Relaxed structures from a DFT study of the aqueous equilibrium [In(C5H7O2)(H2O)4]²⁺ ⇌ [In(C5H7O2)(OH)(H2O)3]⁺ + H⁺; ligand, in any protonation state: acetylacetonate

They can include metastable forms and fragments. Learned potentials proposed many of the starting structures.

A dissolved species (5 C, 15 H, 1 In and 6 O atoms, charge +2, singlet), relaxed in B3LYP-D4 in a continuum of water:
27
pbc="F F F"
In 0.126 -0.341 1.245
C 0.985 2.774 -1.762
C 0.483 1.48 -1.19
O 0.691 1.333 0.074
C -0.154 0.549 -2.03
C -0.698 -0.7 -1.681
C -1.341 -1.551 -2.737
O -0.705 -1.213 -0.498
H 0.797 2.855 -2.84
H 0.495 3.611 -1.238
H 2.066 2.859 -1.567
H -0.24 0.832 -3.079
H -0.818 -2.521 -2.782
H -1.322 -1.077 -3.726
H -2.383 -1.76 -2.446
O 1.128 0.566 2.994
O -1.829 0.541 1.872
O -0.481 -2.005 2.569
O 2.067 -1.397 0.946
H -1.869 0.839 2.798
H 2.487 -1.746 1.752
H 0.037 -2.821 2.451
H 0.645 0.484 3.836
H 1.332 1.512 2.892
H -2.104 1.304 1.335
H 2.024 -2.14 0.319
H -1.417 -2.266 2.493

A dissolved species (5 C, 17 H, 1 In and 7 O atoms, charge +2, singlet), relaxed in B3LYP-D4 in a continuum of water:
30
pbc="F F F"
In 0.367 0.645 0.909
C -0.387 0.578 -3.504
C -0.289 0.078 -2.09
O 0.131 0.936 -1.236
C -0.646 -1.254 -1.801
C -0.595 -1.899 -0.556
C -1.008 -3.339 -0.447
O -0.211 -1.366 0.554
H 0.611 0.907 -3.837
H -1.044 1.462 -3.53
H -0.769 -0.185 -4.194
H -0.991 -1.855 -2.641
H -1.836 -3.421 0.277
H -0.168 -3.927 -0.044
H -1.321 -3.758 -1.411
O 0.851 2.644 1.725
O -0.753 0.498 2.924
O 1.921 -0.366 2.281
O -1.781 1.493 0.636
O 2.503 1.042 0.055
H 1.452 3.171 1.168
H 0.077 3.207 1.902
H -1.462 -0.169 2.916
H -0.194 0.272 3.686
H 1.553 -1.093 2.812
H 2.339 0.237 2.919
H -2.106 2.092 1.327
H -1.884 1.97 -0.204
H 3.16 0.376 0.32
H 2.479 1.022 -0.916

A dissolved species (5 C, 15 H, 1 In and 6 O atoms, charge +2, singlet), relaxed in B3LYP-D4 in a continuum of water:
27
pbc="F F F"
In 0 0.139 1.296
C -0.238 2.223 -2.59
C -0.117 1.089 -1.614
O -0.123 1.441 -0.374
C -0.01 -0.23 -2.091
C 0.114 -1.413 -1.34
C 0.215 -2.733 -2.048
O 0.151 -1.488 -0.053
H -1.176 2.768 -2.393
H -0.223 1.882 -3.632
H 0.589 2.932 -2.421
H -0.023 -0.35 -3.173
H 1.155 -3.228 -1.754
H 0.182 -2.626 -3.139
H -0.61 -3.383 -1.716
O -2.215 -0.098 1.422
O 2.219 0.318 1.457
O 0.21 -1.1 3.114
O -0.324 1.876 2.631
H -2.547 -0.962 1.121
H -2.609 0.053 2.3
H 2.548 0.772 2.253
H 2.628 0.776 0.702
H 0.807 -1.863 3.015
H -0.628 -1.458 3.457
H -0.251 2.733 2.173
H 0.275 1.93 3.397

A dissolved species (5 C, 15 H, 1 In and 6 O atoms, charge +2, singlet), relaxed in B3LYP-D4 in a continuum of water:
27
pbc="F F F"
In 0.965 -0.75 -0.215
C -0.903 3.157 -1.06
C -0.73 1.782 -0.481
O 0.366 1.19 -0.817
C -1.729 1.25 0.352
C -1.755 -0.011 0.975
C -2.927 -0.39 1.835
O -0.842 -0.915 0.881
H -1.839 3.629 -0.741
H -0.049 3.785 -0.758
H -0.88 3.088 -2.16
H -2.59 1.891 0.536
H -3.384 -1.31 1.435
H -2.566 -0.623 2.85
H -3.682 0.404 1.887
O 1.457 -2.817 0.394
O 2.871 -0.571 -1.328
O 2.087 0.023 1.557
O 0.097 -1.644 -2.062
H 1.092 -3.082 1.257
H 2.407 -3.028 0.426
H 3.677 -0.687 -0.793
H 2.96 -1.173 -2.089
H 2.473 0.908 1.435
H 2.815 -0.545 1.866
H 0.479 -2.495 -2.338
H 0.127 -1.067 -2.845

A dissolved species (5 C, 15 H, 1 In and 6 O atoms, charge +2, singlet), relaxed in B3LYP-D4 in a continuum of water:
27
pbc="F F F"
In 0.119 -0.341 1.244
C 0.998 2.768 -1.764
C 0.49 1.477 -1.193
O 0.688 1.333 0.073
C -0.143 0.545 -2.035
C -0.693 -0.701 -1.686
C -1.33 -1.555 -2.744
O -0.71 -1.211 -0.501
H 0.818 2.848 -2.843
H 0.507 3.608 -1.245
H 2.078 2.852 -1.562
H -0.22 0.824 -3.085
H -0.807 -2.525 -2.784
H -1.304 -1.083 -3.734
H -2.374 -1.762 -2.459
O 1.141 0.571 2.98
O -1.833 0.551 1.867
O -0.497 -1.996 2.572
O 2.05 -1.413 0.94
H -1.908 0.766 2.814
H 2.492 -1.729 1.747
H -0.058 -2.847 2.39
H 0.671 0.492 3.829
H 1.343 1.518 2.871
H -2.059 1.369 1.389
H 1.993 -2.18 0.344
H -1.453 -2.181 2.575

A dissolved species (5 C, 15 H, 1 In and 6 O atoms, charge +2, singlet), relaxed in B3LYP-D4 in a continuum of water:
27
pbc="F F F"
In 0.12 -0.34 1.243
C 0.975 2.776 -1.764
C 0.472 1.483 -1.191
O 0.679 1.337 0.074
C -0.165 0.552 -2.03
C -0.707 -0.698 -1.681
C -1.352 -1.548 -2.737
O -0.708 -1.215 -0.5
H 0.784 2.859 -2.84
H 0.49 3.614 -1.237
H 2.058 2.858 -1.572
H -0.253 0.835 -3.078
H -0.831 -2.518 -2.784
H -1.335 -1.073 -3.725
H -2.394 -1.756 -2.444
O 1.122 0.557 2.998
O -1.841 0.542 1.854
O -0.502 -1.998 2.569
O 2.07 -1.38 0.94
H -1.922 0.759 2.799
H 2.488 -1.737 1.744
H 0.151 -2.717 2.642
H 0.627 0.496 3.834
H 1.349 1.498 2.889
H -2.065 1.358 1.373
H 2.032 -2.118 0.306
H -1.341 -2.423 2.319

A dissolved species with 12 outer waters (5 C, 39 H, 1 In and 18 O atoms, charge +2, singlet), relaxed in B3LYP-D4 in a continuum of water:
63
pbc="F F F"
In -0.306 -0.337 -0.768
C 0.707 2.527 -4.048
C 0.058 1.355 -3.371
O 0.402 1.177 -2.143
C -0.848 0.553 -4.085
C -1.55 -0.574 -3.622
C -2.464 -1.309 -4.56
O -1.48 -1.059 -2.431
H 0.388 2.637 -5.092
H 0.461 3.445 -3.489
H 1.801 2.407 -4.005
H -1.027 0.837 -5.121
H -2.094 -2.34 -4.685
H -2.531 -0.826 -5.542
H -3.467 -1.379 -4.11
O 1.003 0.514 0.795
O -1.978 0.986 -0.181
O -1.123 -1.846 0.602
O 1.293 -1.726 -1.348
H -2.349 0.691 0.687
H 1.984 -1.772 -0.635
H -0.411 -2.321 1.121
H 0.561 0.571 1.703
H 1.287 1.431 0.541
H -1.693 1.945 -0.057
H 0.96 -2.666 -1.48
H -1.719 -1.412 1.266
O 0.071 3.019 4.319
H 0.939 3.428 4.183
H -0.553 3.555 3.776
O 1.478 2.896 -0.355
H 2.311 3.372 -0.495
H 1.265 2.432 -1.199
O -1.204 3.488 0.118
H -1.388 3.809 1.029
H -0.227 3.451 0.039
O -1.774 4.362 2.72
H -1.755 5.33 2.798
H -2.676 4.112 2.976
O 0.857 -1.614 4.403
H 0.254 -2.007 5.052
H 0.822 -2.213 3.62
O -2.287 -3.644 -1.921
H -2.692 -3.665 -1.041
H -2.117 -2.689 -2.097
O -0.148 0.582 3.149
H 0.23 -0.146 3.705
H -0.017 1.439 3.629
O 2.832 -1.599 0.834
H 2.471 -0.703 0.992
H 3.809 -1.567 0.984
O 5.535 -1.643 1.225
H 6.032 -1.076 0.613
H 5.809 -1.346 2.107
O -2.519 -0.186 2.198
H -3.258 -0.275 2.816
H -1.735 0.149 2.71
O 0.838 -2.99 2.002
H 1.663 -2.611 1.601
H 0.929 -3.954 1.953
O 0.385 -4.188 -1.712
H 0.557 -4.73 -0.927
H -0.601 -4.088 -1.75

A dissolved species with 12 outer waters (5 C, 41 H, 1 In and 19 O atoms, charge +2, singlet), relaxed in B3LYP-D4 in a continuum of water:
66
pbc="F F F"
In -1.117 -0.768 -0.16
C -0.963 -0.653 -4.674
C -1.161 -1.205 -3.287
O -1.141 -0.345 -2.343
C -1.349 -2.594 -3.121
C -1.578 -3.283 -1.921
C -1.808 -4.769 -1.953
O -1.624 -2.758 -0.745
H 0.056 -0.236 -4.747
H -1.667 0.177 -4.841
H -1.095 -1.415 -5.453
H -1.342 -3.196 -4.029
H -2.794 -4.991 -1.513
H -1.054 -5.265 -1.32
H -1.761 -5.179 -2.969
O -0.683 1.203 0.655
O -2.517 -1.115 1.58
O 0.139 -1.792 1.511
O -3.216 0.201 -0.757
O 1.038 -0.86 -0.864
H 0.036 1.732 0.207
H -1.491 1.781 0.707
H -3.462 -0.822 1.512
H -2.191 -0.717 2.429
H -0.408 -2.409 2.022
H 0.487 -1.137 2.175
H -3.327 1.055 -0.274
H -3.113 0.44 -1.692
H 1.785 -0.879 -0.213
H 1.29 -0.19 -1.548
O -3.045 2.466 0.769
H -3.367 2.363 1.7
H -3.18 3.391 0.518
O 0.992 0.063 3.29
H 1.546 -0.281 4.007
H 1.558 0.715 2.799
O -5.079 -0.237 1.838
H -5.473 0.151 1.042
H -4.79 0.532 2.38
O 5.382 -0.581 -0.966
H 4.632 -0.695 -0.331
H 5.695 -1.48 -1.153
O 1.306 2.578 -0.442
H 1.54 2.131 -1.297
H 1.15 3.512 -0.649
O 4.587 3.169 2.91
H 5.318 3.356 2.3
H 4.294 4.044 3.212
O 2.604 1.632 1.795
H 3.304 2.223 2.162
H 2.205 2.09 1.02
O 1.855 1.073 -2.6
H 2.809 0.96 -2.865
H 1.35 1.19 -3.419
O -1.676 0.111 3.862
H -1.771 -0.404 4.677
H -0.703 0.211 3.72
O 4.443 0.68 -3.19
H 4.953 1.5 -3.279
H 4.819 0.225 -2.392
O 3.232 -0.762 0.733
H 3.283 -1.418 1.444
H 3.088 0.112 1.183
O -3.777 1.762 3.266
H -4.062 2.339 3.991
H -2.988 1.266 3.592

A dissolved species (5 C, 14 H, 1 In and 6 O atoms, charge +1, singlet), relaxed in B3LYP-D4 in a continuum of water:
26
pbc="F F F"
In -1.388 0.602 0.054
C 1.887 -1.823 -1.718
C 1.177 -0.951 -0.721
O -0.023 -0.622 -1.05
C 1.84 -0.567 0.457
C 1.34 0.24 1.497
C 2.211 0.533 2.687
O 0.171 0.77 1.532
H 1.297 -2.741 -1.879
H 2.9 -2.09 -1.395
H 1.935 -1.297 -2.686
H 2.857 -0.938 0.58
H 2.337 1.624 2.782
H 3.195 0.055 2.615
H 1.7 0.187 3.601
O -2.106 -1.354 0.997
O -2.794 0.161 -1.688
O -2.732 1.776 1.063
O -0.501 2.357 -1.123
H -3.073 -1.447 1.052
H -1.793 -2.145 0.526
H -3.254 0.948 -2.027
H -2.348 -0.233 -2.458
H -3.582 1.777 0.598
H -0.12 2.108 -1.983
H -1.132 3.072 -1.313

A dissolved species (5 C, 12 H, 1 In and 5 O atoms, charge +1, singlet), relaxed in B3LYP-D4 in a continuum of water:
23
pbc="F F F"
In 0.471 -0.407 -1.57
C 2.223 1.035 2.25
C 1.176 0.686 1.232
O 1.627 0.228 0.12
C -0.185 0.878 1.543
C -1.291 0.617 0.722
C -2.677 0.897 1.226
O -1.247 0.138 -0.478
H 1.79 1.426 3.179
H 2.823 0.137 2.471
H 2.908 1.783 1.818
H -0.403 1.279 2.532
H -3.169 1.614 0.548
H -2.677 1.298 2.247
H -3.267 -0.034 1.195
O 1.584 0.434 -3.043
O -1.024 -1.457 -2.909
O 1.099 -2.482 -1.104
H -0.856 -1.335 -3.86
H 1.196 0.22 -3.906
H 0.421 -3.165 -1.255
H -1.944 -1.174 -2.764
H 1.423 -2.613 -0.195

A dissolved species (5 C, 14 H, 1 In and 6 O atoms, charge +1, singlet), relaxed in B3LYP-D4 in a continuum of water:
26
pbc="F F F"
In 0.611 -0.56 1.261
C -1.1 3.347 -0.033
C -0.655 1.914 -0.122
O -0.16 1.427 0.958
C -0.803 1.22 -1.338
C -0.451 -0.113 -1.611
C -0.695 -0.677 -2.983
O 0.078 -0.937 -0.776
H -1.517 3.717 -0.978
H -1.855 3.441 0.765
H -0.241 3.973 0.26
H -1.242 1.78 -2.163
H -1.361 -1.551 -2.899
H -1.138 0.058 -3.666
H 0.26 -1.038 -3.399
O 2.646 0.05 0.411
O -1.49 -1.315 1.775
O 1.15 -0.281 3.22
O 1.352 -2.721 1.183
H 3.405 -0.174 0.976
H 2.841 -0.342 -0.458
H -1.865 -1.92 1.112
H -1.556 -1.782 2.625
H 1.655 -1.048 3.529
H 1.085 -3.259 1.948
H 1.045 -3.21 0.4

A dissolved species (5 C, 14 H, 1 In and 6 O atoms, charge +1, singlet), relaxed in B3LYP-D4 in a continuum of water:
26
pbc="F F F"
In 0.185 1.133 0.979
C -3.147 -1.556 -0.26
C -1.773 -0.945 -0.239
O -1.614 0.012 0.6
C -0.783 -1.443 -1.109
C 0.546 -1.004 -1.23
C 1.456 -1.663 -2.229
O 1.091 -0.058 -0.548
H -3.237 -2.362 -0.999
H -3.887 -0.77 -0.479
H -3.379 -1.95 0.743
H -1.082 -2.261 -1.764
H 1.832 -0.901 -2.931
H 0.955 -2.462 -2.789
H 2.332 -2.075 -1.701
O -0.332 2.599 -0.703
O 0.879 -0.489 2.441
O 2.256 2.099 1.043
O -0.58 2.321 2.465
H 0.249 2.53 -1.48
H -0.31 3.535 -0.44
H 1.16 -0.157 3.311
H 1.619 -1.028 2.113
H 2.948 1.564 0.617
H 2.583 2.285 1.94
H 0.035 3.047 2.648

A dissolved species (5 C, 16 H, 1 In and 7 O atoms, charge +1, singlet), relaxed in B3LYP-D4 in a continuum of water:
29
pbc="F F F"
In 0.357 -0.437 1.232
C 0.315 -0.846 -3.177
C 0.032 -0.225 -1.838
O 0.421 -0.931 -0.83
C -0.612 1.018 -1.776
C -0.972 1.741 -0.617
C -1.688 3.057 -0.768
O -0.743 1.371 0.583
H -0.178 -1.831 -3.231
H -0.026 -0.22 -4.01
H 1.399 -1.023 -3.27
H -0.874 1.473 -2.731
H -1.859 3.326 -1.817
H -2.655 3.001 -0.241
H -1.097 3.847 -0.276
O 0.534 -0.095 3.247
O 2.007 1.231 0.855
O 2.526 -1.429 1.216
O -1.994 -0.922 1.398
O 0.006 -2.769 1.531
H -0.132 -0.616 3.718
H -2.472 -0.077 1.374
H 0.758 -3.324 1.266
H 2.676 -2.015 0.456
H 2.855 1.027 1.281
H 2.693 -1.978 2
H 1.752 2.11 1.178
H -2.275 -1.356 2.221
H -0.752 -3.11 1.027

A dissolved species (5 C, 16 H, 1 In and 7 O atoms, charge +1, singlet), relaxed in B3LYP-D4 in a continuum of water:
29
pbc="F F F"
In 0.344 -0.435 1.234
C 0.377 -0.833 -3.178
C 0.078 -0.21 -1.843
O 0.482 -0.902 -0.831
C -0.59 1.02 -1.788
C -0.961 1.744 -0.633
C -1.691 3.051 -0.791
O -0.73 1.382 0.569
H -0.097 -1.827 -3.227
H 0.024 -0.218 -4.015
H 1.464 -0.99 -3.269
H -0.858 1.465 -2.745
H -1.862 3.315 -1.842
H -2.658 2.988 -0.266
H -1.109 3.849 -0.301
O 0.433 -0.14 3.262
O 1.994 1.26 1.002
O 2.515 -1.411 1.256
O -2.004 -0.939 1.291
O -0.004 -2.781 1.489
H -0.253 -0.672 3.692
H -2.495 -0.101 1.279
H 0.766 -3.328 1.268
H 2.674 -2.015 0.512
H 2.816 1.067 1.481
H 2.682 -1.939 2.055
H 1.7 2.13 1.32
H -2.31 -1.407 2.086
H -0.726 -3.123 0.935

A dissolved species with 12 outer waters (5 C, 38 H, 1 In and 18 O atoms, charge +1, singlet), relaxed in B3LYP-D4 in a continuum of water:
62
pbc="F F F"
In 0.524 0.058 -0.903
C 0.387 3.859 -3.274
C 0.309 2.385 -2.992
O 0.329 2.057 -1.75
C 0.202 1.482 -4.066
C 0.031 0.089 -3.989
C -0.155 -0.708 -5.249
O 0.003 -0.599 -2.903
H 0.427 4.078 -4.348
H -0.495 4.354 -2.835
H 1.274 4.279 -2.774
H 0.207 1.915 -5.065
H -1.109 -1.256 -5.19
H -0.146 -0.081 -6.149
H 0.646 -1.462 -5.317
O 2.68 -0.06 -1.507
O -1.639 -0.002 -0.399
O 0.932 0.761 1.017
O 0.718 -2.142 -0.47
H 3.24 -0.178 -0.687
H 2.791 -0.906 -2.012
H -2.098 -0.573 -1.069
H -1.785 -0.464 0.474
H 1.843 1.085 1.085
H 1.287 -2.303 0.331
H -0.146 -2.607 -0.296
O -2.722 0.754 5.537
H -2.953 -0.154 5.786
H -3.008 0.844 4.596
O -0.773 2.275 2.401
H -0.166 1.706 1.849
H -0.465 2.109 3.316
O 2.541 -2.556 -2.603
H 1.853 -2.678 -1.915
H 3.255 -3.164 -2.357
O -2.047 -1.295 1.937
H -2.606 -0.574 2.307
H -1.173 -1.203 2.397
O 0.434 -0.894 3.007
H 0.648 -0.259 2.26
H 0.351 -0.314 3.796
O 2.267 -2.396 1.722
H 1.68 -1.98 2.402
H 2.52 -3.266 2.067
O 4.005 -0.46 0.778
H 4.91 -0.797 0.696
H 3.483 -1.198 1.173
O -2.461 -1.839 -2.235
H -1.604 -1.65 -2.666
H -2.255 -2.524 -1.564
O -3.16 1.055 2.845
H -3.912 1.504 2.431
H -2.347 1.568 2.587
O -0.081 1.103 4.908
H -0.997 0.96 5.257
H 0.452 1.385 5.666
O -1.678 -3.264 0.046
H -1.967 -2.693 0.794
H -1.73 -4.179 0.361
O -0.178 4.066 0.193
H -0.39 3.588 1.018
H 0.018 3.361 -0.459

A dissolved species with 12 outer waters (5 C, 40 H, 1 In and 19 O atoms, charge +1, singlet), relaxed in B3LYP-D4 in a continuum of water:
65
pbc="F F F"
In 0.151 0.669 -0.255
C -1.929 -1.189 -3.748
C -1.546 -0.099 -2.785
O -0.608 -0.402 -1.966
C -2.195 1.146 -2.854
C -1.871 2.291 -2.107
C -2.591 3.583 -2.386
O -0.97 2.344 -1.196
H -2.204 -2.093 -3.183
H -2.757 -0.896 -4.404
H -1.051 -1.447 -4.362
H -2.981 1.25 -3.6
H -3.375 3.469 -3.145
H -3.034 3.965 -1.453
H -1.861 4.335 -2.728
O 0.882 1.3 1.624
O 1.743 2.359 -0.899
O 2.038 -0.343 -1.05
O -1.999 0.551 0.689
O 0.064 -1.424 0.826
H 0.518 0.704 2.297
H -2.34 1.465 0.891
H 0.933 -1.735 1.181
H 1.907 -1.311 -1.253
H 2.572 2.23 -0.412
H 2.714 -0.266 -0.337
H 1.404 3.248 -0.63
H -1.964 0.096 1.566
H -0.286 -2.139 0.229
O 3.358 0.241 1.27
H 2.546 0.764 1.503
H 4.149 0.778 1.507
O -1.062 -3.274 -0.767
H -1.951 -2.865 -0.655
H -0.999 -4.07 -0.191
O -1.572 -0.937 2.948
H -2.236 -1.627 3.096
H -0.943 -1.315 2.289
O 5.658 1.65 1.872
H 5.848 2.354 1.232
H 5.646 2.102 2.731
O -0.191 3.613 2.283
H 0.07 3.872 3.179
H 0.263 2.734 2.09
O -3.315 -1.687 -0.477
H -3.974 -1.937 0.187
H -2.92 -0.855 -0.134
O -0.251 -5.409 0.773
H -0.481 -5.393 1.714
H 0.691 -5.118 0.734
O 0.28 4.598 -0.252
H -0.361 3.958 -0.635
H 0.177 4.451 0.715
O 1.572 -2.907 -1.754
H 1.945 -3.502 -1.064
H 0.606 -2.979 -1.611
O 2.33 -4.43 0.447
H 3.112 -4.998 0.518
H 2.494 -3.659 1.044
O 2.446 -2.176 1.957
H 2.371 -2.256 2.92
H 2.929 -1.325 1.787
O -2.75 3.007 1.523
H -1.865 3.307 1.848
H -2.986 3.634 0.823
